Relaxed surfaces of IrO3 (R-3c)

Miller indices refer to the conventional cell with roughly a = 4.8 Å, c = 13.1 Å. A slab's termination, or an adsorbate's site, needn't be the most stable one. Unless it was free, the lattice is the bulk crystal's, which may come from another functional.

A (21-31) slab (14 Ir and 42 O atoms), relaxed in r2SCAN with the first 23 atoms held:
56
Lattice="5.0768 0 0 -1.755 10.7323 0 0 0 26.2803" pbc="T T F"
O 3.712 5.192 11.113
Ir 0 1.077 11.211
O -0.391 7.695 11.31
O 0.131 2.945 11.554
O 1.174 5.36 11.846
Ir 3.061 8.412 11.992
O 1.625 0.731 12.139
O 2.669 3.146 12.431
O 1.435 9.128 12.675
Ir 2.8 5.014 12.774
O 4.164 0.899 12.872
O 2.93 6.881 13.116
O -1.103 9.297 13.408
Ir 2.538 1.616 13.555
O -0.652 4.667 13.701
O 0.392 7.083 13.993
O 0.913 2.332 14.237
Ir 0.522 8.95 14.336
O 1.887 4.836 14.434
O 2.408 0.085 14.678
O 3.451 2.501 14.971
Ir 0.261 5.552 15.117
O 2.148 8.604 15.263
O 2.096 3.372 6.948
O 3.119 0.505 7.471
O 3.055 5.982 7.79
O 0.32 8.43 8.148
Ir 2.788 4.343 8.176
O 4.408 3.73 8.853
Ir 2.508 0.412 9.044
O 0.403 6 9.29
O 0.853 1.117 9.413
O 1.94 3.782 9.702
Ir 0.579 7.821 9.746
O 3.451 1.498 10.197
O 0.782 9.736 10.196
Ir 0.246 4.475 10.462
O 2.24 7.468 10.466
O 3.197 9.933 10.813
O 4.903 0.274 15.563
Ir 0.025 2.143 15.866
O 3.708 6.177 15.851
O -0.327 8.759 16.101
O 0.139 3.98 16.233
O 1.238 6.355 16.524
Ir 3.106 9.427 16.624
O 1.621 1.627 16.925
O 2.348 4.148 17.136
Ir 2.781 6.081 17.616
O 4.267 2.108 17.695
O 2.989 7.906 17.852
O 2.844 10.391 18.017
Ir 2.599 2.641 18.122
O -0.787 5.492 18.236
O 1.794 5.924 19.051
O 2.019 2.508 19.705
